Relaxed structures from a DFT study of interstitial H near the interface of amorphous HfO2 on amorphous InGaZnO4

They can include metastable forms and reference structures, such as a clean host or a free molecule. Learned potentials proposed many of the starting structures, and made any amorphous part.

A periodic cell (Ga20HHf40In20O160Zn20, charge -1), relaxed in r2SCAN:
261
Lattice="11 0 0 0 11 0 0 0 26.3517" pbc="T T T"
O 7.856 1.044 0.032
O 6.046 8.386 0.085
In 1.717 9.3 0.236
O 5.156 0.077 0.439
O 4.354 5.705 0.42
Ga 0.836 4.332 0.717
O 3.438 8.262 0.661
In 9.507 2.168 0.908
O 10.325 5.567 0.855
Zn 5.226 2.017 1.009
O 0.235 7.929 1.102
O 7.598 9.789 1.515
Zn 6.979 7.531 1.615
O 7.168 5.448 1.709
In 4.833 9.576 1.825
O 0.734 10.286 1.824
In 1.86 1.041 1.922
In 9.683 9.585 1.867
O 0.712 2.834 1.966
O 1.827 5.365 1.966
Zn 7.27 0.605 2.086
O 3.641 2.153 2.182
In 3.647 6.591 2.228
O 6.641 2.434 2.315
Ga 8.982 5.525 2.255
O 8.807 7.486 2.258
Ga 0.671 6.778 2.486
O 9.271 0.82 2.614
O 9.213 3.664 2.656
O 5.359 7.765 2.785
O 3.189 10.447 2.821
Zn 2.955 3.772 2.912
Zn 6.209 4.206 2.951
O 2.003 7.835 3.129
O 4.501 4.895 3.435
O 5.834 10.876 3.39
O 10.455 5.946 3.625
Ga 1.604 9.618 3.593
Zn 4.209 0.938 3.722
In 0.103 3.852 3.799
Zn 8.151 2.463 3.877
O 10.367 9.301 3.919
O 1.229 0.618 4.083
O 7.688 6.023 4.497
In 9.146 7.63 4.528
In 10.202 0.39 4.613
O 1.995 4.024 4.582
In 5.796 7.233 4.774
Ga 6.836 10.418 4.842
O 6.748 3.331 4.983
O 3.675 6.818 4.961
O 7.319 8.695 4.953
O 8.167 0.735 5.196
O 10.213 2.637 5.206
O 3.732 1.751 5.387
O 2.073 9.437 5.447
In 3.682 4.796 5.564
Ga 7.292 4.85 5.869
In 2.03 0.638 6.108
Zn 5.415 2.205 6.079
Ga 3.016 8.016 6.146
O 5.987 0.121 6.332
O 5.676 5.647 6.323
O 9.96 7.551 6.474
O 10.982 10.779 6.514
O 4.79 8.487 6.698
Zn 0.416 8.84 6.796
Ga 10.667 3.078 6.951
Ga 7.764 1.017 7.078
O 0.118 4.796 7.409
O 8.369 4.933 7.367
O 1.858 7.47 7.455
Ga 4.912 10.153 7.48
O 1.022 1.947 7.646
O 3.314 4.497 7.601
Ga 9.803 6.123 7.579
O 6.487 2.287 7.685
Zn 5.608 6.999 7.739
O 3.175 10.738 7.717
O 9.215 2.206 7.776
O 8.497 10.618 8.034
Zn 1.782 5.625 8.091
In 10.412 0.442 8.485
O 7.246 7.321 8.709
In 7.817 3.521 8.906
O 0.635 9.583 8.868
O 5.775 10.41 9.067
Zn 2.077 2.284 9.187
Ga 4.24 4.539 9.274
O 4.547 6.468 9.263
O 10.31 6.676 9.332
In 7.629 9.241 9.305
Ga 2.428 10.011 9.266
Zn 5.542 1.395 9.424
O 3.978 2.666 9.573
O 6.119 4.511 10.034
O 3.689 8.919 10.033
O 2.462 5.384 10.137
Ga 10.968 8.323 10.062
O 2.232 0.468 10.332
O 7.185 2.03 10.27
O 10.073 0.99 10.48
In 6.381 6.608 10.544
Ga 3.208 7.146 10.538
O 9.06 4.004 10.572
O 9.36 9.019 10.644
Ga 9.687 5.711 10.793
O 1.368 2.736 10.99
O 1.451 7.882 11.088
Ga 4.976 9.841 11.124
O 6.552 8.76 11.178
In 8.208 0.578 11.317
O 5.181 0.66 11.348
Zn 0.67 0.622 11.527
In 3.481 1.797 11.594
Ga 1.771 4.395 11.641
Zn 6.782 3.335 11.705
O 8.23 6.437 11.672
O 0.057 5.211 11.92
O 4.606 6.752 11.912
O 3.576 3.882 12.133
In 9.906 3.155 12.349
In 8.649 8.445 12.569
O 0.461 9.996 12.616
O 4.302 9.396 12.811
O 7.988 2.144 12.875
Ga 4.511 5.21 12.87
Ga 1.127 8.331 12.959
O 8.262 10.505 13.109
O 6.241 4.527 13.167
O 10.896 1.581 13.252
O 2.837 1.02 13.428
O 10.465 7.5 13.386
Zn 5.601 8.189 13.44
O 2.054 6.72 13.492
O 1.325 3.961 13.589
Zn 7.837 5.761 13.64
Zn 10.326 10.74 13.905
O 9.453 4.56 13.96
O 7.338 7.636 13.973
Hf 0.262 5.699 14.103
Zn 3.347 10.286 14.19
Hf 1.541 2.155 14.427
Hf 7.613 0.989 14.643
O 4.268 5.486 14.707
O 1.923 8.877 14.816
O 5.804 2.291 15.08
Hf 3.011 7.094 15.289
O 4.75 8.144 15.28
Hf 5.717 4.258 15.374
O 9.187 10.942 15.444
O 0.887 0.349 15.639
H 7.647 8.024 15.631
O 8.609 2.381 15.739
O 7.373 5.248 15.656
O 6.321 10.884 15.737
O 3.004 2.632 15.849
O 0.266 2.846 15.912
O 1.676 5.604 15.864
O 10.229 6.037 15.886
O 3.809 10.578 16.126
Hf 9.198 4.309 16.172
Hf 4.623 1.35 16.503
Hf 10.202 1.224 16.638
O 7.524 8.306 16.588
Hf 5.609 9.239 16.705
Hf 1.252 9.663 16.733
O 10.775 8.243 17.122
O 2.405 7.816 17.17
O 5.404 4.273 17.335
Hf 1.795 3.372 17.432
Hf 0.592 6.386 17.447
O 10.86 4.325 17.647
O 8.278 4.606 17.933
O 5.15 7.449 17.875
O 10.454 10.579 17.872
O 5.853 1.474 18.056
Hf 9.025 8.816 18.102
Hf 6.627 6.04 18.166
O 9.33 1.986 18.32
O 3.464 2.305 18.28
O 2.267 10.255 18.297
O 1.018 1.898 18.484
O 2.084 5.154 18.568
O 5.064 9.914 18.599
O 7.917 10.407 18.6
O 8.052 7.232 19.019
Hf 3.502 8.493 19.037
Hf 5.185 3.205 19.187
Hf 9.761 3.817 19.292
O 10.542 6.113 19.294
Hf 2.521 0.837 19.639
Hf 9.592 0.459 19.656
O 5.768 5.283 19.714
O 1.606 7.779 19.688
Hf 6.264 0.232 19.791
O 9.919 8.849 19.955
O 6.817 2.523 20.185
O 4.527 1.274 20.371
Hf 1.333 5.767 20.385
O 8.543 4.834 20.491
O 0.447 0.168 20.569
O 2.942 9.926 20.6
O 0.394 4.017 20.679
O 4.207 7.572 20.659
O 9.621 2.246 20.788
O 4.108 3.824 20.801
Hf 9.21 6.738 20.839
O 8.06 0.18 20.957
Hf 0.728 9.125 21.049
O 2.22 1.982 21.339
O 5.94 9.909 21.457
Hf 4.606 5.707 21.633
O 0.094 7.008 21.739
Hf 7.534 3.554 21.762
O 7.846 7.813 21.819
Hf 0.34 2.245 21.874
O 2.487 5.924 21.998
Hf 4.081 2.324 22.321
O 6.457 5.191 22.278
Hf 4.127 9.219 22.266
Hf 7.863 9.763 22.406
O 10.047 9.537 22.535
O 2.027 8.681 22.587
O 3.985 0.214 22.826
O 8.902 5.589 22.831
O 6.116 2.432 22.858
O 5.041 7.375 23.085
O 4.097 4.286 23.22
O 8.664 2.878 23.302
O 0.568 0.805 23.425
O 0.369 3.398 23.504
Hf 7.22 6.699 23.544
Hf 1.475 6.962 23.474
O 8.487 0.069 24.007
O 7.232 8.731 24.102
O 3.214 2.102 24.271
Hf 9.635 4.425 24.374
Hf 10.368 10.401 24.373
O 6.091 0.292 24.537
O 3.924 9.259 24.493
Hf 7.238 2.01 24.605
O 0.045 6.016 24.598
O 2.91 6.347 24.698
Hf 4.089 0.236 24.868
O 5.865 5.825 24.872
O 0.58 8.609 24.875
Hf 1.16 2.044 24.994
Hf 3.966 4.341 25.193
O 8.458 6.323 25.234
Hf 4.558 7.411 25.324
O 8.181 3.615 25.639
O 5.519 3.028 25.7
Hf 7.244 10.02 25.78
O 10.756 0.782 25.89
O 10.705 3.318 25.907
Hf 10.116 7.263 25.892
O 9.274 9.233 25.901
O 2.217 3.681 25.99
O 2.347 0.381 26.09
Zn 6.832 4.875 26.267

A periodic cell (Ga20HHf40In20O160Zn20, net moment 1 μB), relaxed in r2SCAN:
261
Lattice="11 0 0 0 11 0 0 0 26.3517" pbc="T T T"
O 7.893 1.062 0.028
O 6.07 8.416 0.072
In 1.72 9.349 0.231
O 4.368 5.739 0.424
O 5.177 0.11 0.461
Ga 0.859 4.366 0.719
O 3.44 8.3 0.664
In 9.533 2.183 0.905
O 10.365 5.624 0.866
Zn 5.231 2.052 1.002
O 0.213 7.993 1.109
O 7.626 9.809 1.512
Zn 6.983 7.536 1.591
O 7.181 5.46 1.686
In 4.838 9.601 1.827
O 0.742 10.327 1.842
In 1.881 1.072 1.932
In 9.695 9.599 1.867
O 0.741 2.867 1.98
O 1.839 5.398 1.978
Zn 7.267 0.622 2.066
O 3.66 2.183 2.203
Ga 8.995 5.546 2.233
In 3.643 6.627 2.212
O 6.646 2.456 2.324
O 8.794 7.498 2.292
Ga 0.658 6.807 2.471
O 9.26 0.872 2.644
O 9.227 3.693 2.645
O 5.365 7.784 2.776
O 3.199 10.473 2.838
Zn 2.959 3.808 2.904
Zn 6.206 4.234 2.92
O 1.992 7.861 3.129
O 5.849 10.894 3.401
O 4.514 4.924 3.451
O 10.461 5.968 3.632
Ga 1.611 9.645 3.594
Zn 4.226 0.962 3.728
In 0.105 3.879 3.799
Zn 8.152 2.475 3.852
O 10.35 9.324 3.93
O 1.227 0.642 4.105
O 7.674 6.023 4.511
In 9.134 7.637 4.524
In 10.196 0.409 4.615
O 2 4.038 4.585
In 5.795 7.224 4.756
Ga 6.836 10.418 4.854
O 6.762 3.312 5.004
O 3.678 6.852 4.964
O 7.302 8.69 4.981
O 8.168 0.723 5.229
O 10.2 2.665 5.204
O 3.735 1.757 5.402
O 2.074 9.464 5.457
In 3.667 4.829 5.559
Ga 7.278 4.845 5.873
In 2.026 0.653 6.117
Zn 5.422 2.203 6.073
Ga 3.009 8.039 6.151
O 5.658 5.641 6.322
O 5.981 0.114 6.35
O 9.93 7.559 6.483
O 10.966 10.785 6.522
O 4.769 8.495 6.74
Zn 0.398 8.846 6.782
Ga 10.636 3.089 6.951
Ga 7.741 1.011 7.095
O 0.091 4.803 7.426
O 8.351 4.926 7.375
O 1.83 7.478 7.435
Ga 4.896 10.164 7.503
O 0.996 1.959 7.639
O 3.299 4.53 7.593
Ga 9.775 6.129 7.585
O 6.457 2.282 7.704
Zn 5.582 6.985 7.74
O 3.167 10.771 7.747
O 9.193 2.207 7.782
Zn 1.757 5.643 8.085
O 8.469 10.629 8.079
In 10.398 0.442 8.483
O 7.225 7.281 8.717
In 7.791 3.516 8.911
O 0.623 9.592 8.865
O 5.765 10.414 9.092
Zn 1.99 2.323 9.21
Ga 4.203 4.557 9.273
O 4.526 6.487 9.281
O 10.271 6.687 9.342
In 7.592 9.207 9.278
Ga 2.405 10.045 9.289
Zn 5.491 1.419 9.437
O 3.909 2.691 9.584
O 6.088 4.502 10.015
O 2.434 5.421 10.122
Ga 10.946 8.338 10.051
O 3.659 8.951 10.065
O 2.138 0.5 10.347
O 7.173 1.997 10.261
O 10.058 0.978 10.478
O 9.006 4.025 10.594
In 6.34 6.604 10.562
Ga 3.184 7.171 10.558
O 9.317 9.024 10.592
Ga 9.655 5.727 10.807
O 1.25 2.806 10.975
O 1.42 7.913 11.094
Ga 4.98 9.858 11.13
O 6.54 8.755 11.168
In 8.222 0.604 11.345
O 5.097 0.695 11.336
Zn 0.617 0.531 11.588
In 3.395 1.832 11.598
Ga 1.735 4.442 11.629
Zn 6.743 3.296 11.697
O 8.198 6.461 11.711
O 0.041 5.248 11.912
O 4.585 6.777 11.93
O 3.504 3.915 12.142
In 9.967 3.149 12.3
In 8.689 8.458 12.542
O 0.226 9.896 12.599
O 4.324 9.456 12.835
O 7.909 2.113 12.888
Ga 4.465 5.228 12.883
Ga 1.075 8.297 12.979
O 8.069 10.442 13.043
O 6.189 4.508 13.116
O 10.787 1.517 13.226
O 2.649 1.008 13.35
O 10.409 7.454 13.403
O 2.056 6.674 13.452
O 1.222 3.886 13.599
Zn 7.853 5.596 13.576
Zn 5.531 8.251 13.583
O 9.478 4.493 13.935
O 7.319 7.568 13.993
Zn 10.22 10.713 13.971
Hf 0.276 5.677 14.123
Zn 3.321 10.333 14.172
Hf 1.413 2.1 14.478
Hf 7.376 0.971 14.61
O 4.298 5.519 14.717
O 1.905 8.847 14.722
H 7.496 7.668 14.968
O 5.612 2.252 15.074
Hf 3.051 7.151 15.283
Hf 5.693 4.224 15.392
O 4.803 8.204 15.412
O 8.895 10.861 15.401
O 0.605 0.288 15.539
O 7.4 5.147 15.552
O 8.388 2.339 15.722
O 6.016 10.83 15.706
O 1.683 5.668 15.829
O 2.851 2.599 15.876
O 0.06 2.78 15.941
O 10.217 5.981 15.886
O 3.26 10.749 16.074
Hf 9.212 4.24 16.159
Hf 4.489 1.243 16.538
Hf 9.935 1.148 16.566
O 7.569 7.891 16.744
Hf 1.327 9.723 16.677
Hf 5.977 9.134 16.947
O 2.439 7.853 17.144
O 10.815 8.254 17.077
O 5.426 4.343 17.332
Hf 0.603 6.404 17.425
Hf 1.74 3.322 17.502
O 10.879 4.329 17.668
O 10.286 10.577 17.815
O 8.305 4.608 17.918
O 5.862 1.523 18.016
O 5.188 7.513 18.016
Hf 9.014 8.716 18.073
Hf 6.745 6.092 18.151
O 9.287 1.949 18.316
O 3.455 2.284 18.285
O 7.497 10.064 18.269
O 2.112 10.258 18.381
O 4.884 10.068 18.494
O 2.107 5.133 18.552
O 0.98 1.928 18.66
Hf 3.521 8.523 19.02
Hf 5.219 3.242 19.159
O 8.125 7.188 19.17
Hf 9.79 3.75 19.288
O 10.582 6.172 19.297
Hf 6.271 0.26 19.68
Hf 9.826 0.416 19.667
Hf 2.57 0.829 19.696
O 5.838 5.304 19.707
O 1.659 7.772 19.685
O 9.977 9.041 19.898
O 6.838 2.532 20.175
O 4.565 1.29 20.373
Hf 1.371 5.774 20.359
O 8.611 4.777 20.506
O 2.997 9.931 20.613
O 8.127 0.061 20.674
O 0.583 0.182 20.658
O 0.389 4.057 20.701
O 4.249 7.613 20.667
O 9.718 2.182 20.779
O 4.16 3.851 20.788
Hf 9.249 6.671 20.901
Hf 0.793 9.113 21.034
O 2.276 2.036 21.362
O 5.984 9.963 21.426
Hf 4.651 5.743 21.595
O 0.14 7.054 21.734
Hf 7.51 3.586 21.754
O 7.912 7.843 21.823
Hf 0.398 2.288 21.893
O 2.524 5.938 21.978
Hf 4.122 2.353 22.322
O 6.495 5.243 22.281
Hf 4.183 9.244 22.262
Hf 7.903 9.796 22.325
O 10.08 9.591 22.515
O 2.081 8.695 22.593
O 4.019 0.244 22.834
O 8.94 5.644 22.833
O 6.152 2.445 22.874
O 5.086 7.414 23.092
O 4.142 4.311 23.208
O 8.704 2.931 23.254
O 0.611 0.848 23.446
O 0.407 3.441 23.527
Hf 1.521 6.976 23.453
Hf 7.242 6.758 23.556
O 8.508 0.157 23.931
O 7.27 8.804 24.06
O 3.254 2.143 24.288
Hf 10.381 10.448 24.346
Hf 9.673 4.452 24.359
O 3.954 9.289 24.504
O 6.112 0.333 24.562
Hf 7.309 2.014 24.577
O 0.079 6.049 24.59
O 2.943 6.357 24.689
Hf 4.115 0.265 24.87
O 5.892 5.863 24.879
O 0.602 8.655 24.867
Hf 1.192 2.077 25.015
Hf 3.987 4.366 25.178
O 8.487 6.376 25.232
Hf 4.572 7.436 25.323
O 8.218 3.634 25.609
O 5.554 3.086 25.726
Hf 7.262 10.041 25.768
O 10.776 0.815 25.898
O 10.727 3.356 25.922
Hf 10.146 7.309 25.862
O 9.287 9.28 25.869
O 2.245 3.712 26.006
O 2.372 0.42 26.108
Zn 6.825 4.844 26.253

A periodic cell (Ga20HHf40In20O160Zn20, charge +1), relaxed in HSE06:
261
Lattice="11 0 0 0 11 0 0 0 26.3517" pbc="T T T"
O 7.891 1.059 0.025
O 6.077 8.427 0.076
In 1.716 9.35 0.238
O 4.375 5.749 0.425
O 5.178 0.102 0.467
Ga 0.876 4.355 0.724
O 3.436 8.308 0.655
In 9.515 2.181 0.885
O 10.402 5.64 0.884
Zn 5.234 2.041 1.003
O 0.192 8.013 1.115
O 7.676 9.799 1.493
Zn 6.992 7.528 1.588
O 7.197 5.45 1.689
In 4.834 9.589 1.813
In 1.889 1.06 1.942
In 9.711 9.579 1.879
O 0.749 10.325 1.854
O 0.803 2.878 2.008
O 1.857 5.403 1.966
Zn 7.276 0.603 2.058
O 3.664 2.16 2.213
Ga 9.011 5.535 2.226
In 3.641 6.628 2.2
O 6.642 2.44 2.339
O 8.795 7.476 2.314
Ga 0.649 6.789 2.446
O 9.252 3.688 2.63
O 9.258 0.899 2.653
O 5.361 7.774 2.762
O 3.209 10.457 2.83
Zn 2.951 3.796 2.89
Zn 6.202 4.227 2.898
O 1.982 7.848 3.104
O 4.512 4.911 3.449
O 5.87 10.861 3.392
O 10.475 5.949 3.629
Ga 1.634 9.63 3.579
Zn 4.245 0.937 3.719
Zn 8.165 2.466 3.831
In 0.114 3.872 3.8
O 10.313 9.314 3.931
O 1.232 0.613 4.111
O 7.678 5.999 4.531
In 9.128 7.613 4.521
In 10.204 0.39 4.604
O 2.007 4.037 4.582
In 5.808 7.191 4.724
Ga 6.851 10.386 4.846
O 3.7 6.862 4.935
O 6.788 3.277 5.027
O 7.292 8.655 4.971
O 8.189 0.67 5.24
O 10.225 2.648 5.194
O 3.756 1.688 5.414
O 2.074 9.439 5.436
In 3.648 4.861 5.532
Ga 7.271 4.82 5.883
In 2.036 0.609 6.106
Zn 5.448 2.158 6.071
Ga 3.022 8.031 6.132
O 5.997 0.081 6.337
O 5.65 5.625 6.289
O 9.926 7.502 6.47
O 10.974 10.745 6.503
O 4.764 8.482 6.729
Zn 0.401 8.794 6.758
Ga 10.649 3.041 6.946
Ga 7.751 0.967 7.093
O 0.081 4.755 7.428
O 8.335 4.89 7.394
O 1.834 7.422 7.376
O 3.313 4.501 7.549
Ga 4.898 10.146 7.485
O 1.009 1.913 7.617
Ga 9.771 6.081 7.578
O 6.484 2.236 7.71
Zn 5.568 6.966 7.715
O 3.157 10.71 7.728
O 9.207 2.164 7.775
Zn 1.762 5.598 8.063
O 8.472 10.591 8.083
In 10.408 0.378 8.442
O 7.191 7.279 8.702
O 0.624 9.53 8.838
In 7.804 3.455 8.917
O 5.771 10.396 9.057
Zn 2.027 2.257 9.182
Ga 4.21 4.531 9.239
O 4.506 6.439 9.235
O 10.241 6.642 9.335
In 7.578 9.187 9.264
Ga 2.401 9.996 9.282
Zn 5.499 1.377 9.463
O 3.934 2.683 9.567
O 6.11 4.487 9.986
Ga 10.918 8.3 10.032
O 2.412 5.379 10.096
O 3.648 8.912 10.077
O 2.148 0.463 10.306
O 7.173 1.963 10.288
O 10.092 0.898 10.408
In 6.318 6.599 10.54
Ga 3.172 7.119 10.531
O 8.979 3.964 10.636
O 9.304 8.995 10.58
Ga 9.62 5.682 10.798
O 1.339 2.748 10.967
O 1.399 7.882 11.053
O 6.54 8.758 11.108
Ga 4.966 9.812 11.15
O 5.027 0.649 11.315
In 8.32 0.683 11.369
Zn 0.636 0.572 11.569
In 3.379 1.837 11.585
Ga 1.717 4.408 11.616
O 8.168 6.429 11.647
Zn 6.8 3.376 11.681
O 4.551 6.711 11.838
O 0.01 5.194 11.903
O 3.474 3.904 12.183
In 9.899 3.231 12.461
In 8.62 8.443 12.508
O 0.284 9.932 12.602
O 7.929 2.169 12.902
Ga 4.467 5.225 12.871
Ga 1.067 8.3 12.928
O 4.402 9.413 12.877
O 8.089 10.495 13
O 6.193 4.533 13.142
O 10.758 1.538 13.21
O 2.63 1.019 13.343
O 10.412 7.466 13.342
O 2.043 6.683 13.423
O 1.151 3.888 13.621
Zn 7.786 5.76 13.659
Zn 5.699 8.383 13.726
O 9.421 4.592 13.99
O 7.399 7.653 13.98
Zn 10.219 10.706 13.957
Hf 0.262 5.728 14.125
Zn 3.322 10.343 14.115
Hf 1.389 2.101 14.48
Hf 7.377 0.997 14.608
O 4.294 5.528 14.706
O 1.934 8.851 14.687
O 5.614 2.271 15.086
Hf 3.066 7.157 15.24
Hf 5.687 4.245 15.401
O 8.884 10.895 15.386
O 4.801 8.216 15.463
O 0.567 0.273 15.576
O 7.368 5.184 15.637
O 8.392 2.364 15.726
H 7.75 7.755 15.663
O 6.013 10.846 15.696
O 1.671 5.729 15.804
O 2.824 2.601 15.88
O 10.219 6.029 15.906
O 0.057 2.761 15.958
O 3.269 10.761 16.039
Hf 9.21 4.277 16.179
Hf 4.477 1.264 16.532
Hf 9.907 1.159 16.585
O 7.655 7.964 16.63
Hf 1.424 9.713 16.62
Hf 5.934 9.177 16.962
O 2.481 7.856 17.127
O 10.85 8.312 17.118
O 5.4 4.304 17.352
Hf 0.629 6.43 17.426
Hf 1.719 3.308 17.514
O 10.895 4.359 17.631
O 8.322 4.633 17.94
O 10.106 10.624 17.925
O 5.842 1.492 18.018
O 5.258 7.509 18.027
Hf 9.065 8.752 18.143
Hf 6.712 6.021 18.209
O 9.316 2.067 18.319
O 3.432 2.254 18.279
O 7.408 9.967 18.288
O 2.088 10.265 18.365
O 2.107 5.13 18.538
O 4.828 10.064 18.471
O 0.957 1.931 18.701
Hf 3.519 8.5 19.032
O 8.107 7.182 19.109
Hf 5.189 3.19 19.179
Hf 9.823 3.872 19.304
O 10.59 6.104 19.307
Hf 6.258 0.232 19.683
Hf 9.821 0.597 19.695
Hf 2.549 0.809 19.701
O 5.833 5.234 19.742
O 1.653 7.755 19.655
O 9.982 8.807 19.959
O 6.82 2.485 20.18
O 4.545 1.271 20.364
Hf 1.4 5.779 20.366
O 8.599 4.835 20.524
O 8.158 0.035 20.631
O 2.983 9.903 20.601
O 0.548 0.164 20.653
O 0.44 4.064 20.717
O 4.243 7.58 20.663
O 9.688 2.298 20.828
O 4.145 3.824 20.808
Hf 9.266 6.747 20.881
Hf 0.789 9.094 21.039
O 2.271 2.002 21.383
O 5.99 9.967 21.413
Hf 4.655 5.712 21.634
Hf 7.522 3.571 21.729
O 0.178 7.037 21.736
O 7.881 7.849 21.811
Hf 0.411 2.332 21.921
O 2.538 5.925 21.994
Hf 4.125 2.329 22.331
O 6.51 5.223 22.3
Hf 4.182 9.226 22.262
Hf 7.905 9.794 22.324
O 10.075 9.577 22.518
O 2.087 8.685 22.587
O 4.031 0.222 22.835
O 8.97 5.697 22.849
O 6.16 2.436 22.865
O 5.091 7.405 23.085
O 4.151 4.29 23.223
O 8.681 2.969 23.272
O 0.593 0.868 23.453
Hf 7.258 6.751 23.546
Hf 1.534 6.967 23.458
O 0.413 3.456 23.551
O 8.507 0.158 23.922
O 7.281 8.802 24.053
O 3.25 2.111 24.289
Hf 10.378 10.452 24.344
Hf 9.67 4.473 24.368
O 3.965 9.276 24.491
O 6.113 0.336 24.572
Hf 7.292 2.03 24.581
O 0.098 6.053 24.603
O 2.963 6.351 24.69
Hf 4.118 0.247 24.871
O 5.907 5.877 24.885
O 0.618 8.661 24.876
Hf 1.197 2.069 25.028
Hf 3.993 4.377 25.189
O 8.506 6.354 25.247
Hf 4.584 7.439 25.323
O 8.237 3.619 25.633
O 5.558 3.092 25.731
O 9.295 9.272 25.838
Hf 7.279 10.041 25.758
O 10.776 0.812 25.903
O 10.736 3.354 25.945
Hf 10.158 7.317 25.855
O 2.258 3.702 26.007
O 2.371 0.404 26.117
Zn 6.854 4.855 26.243
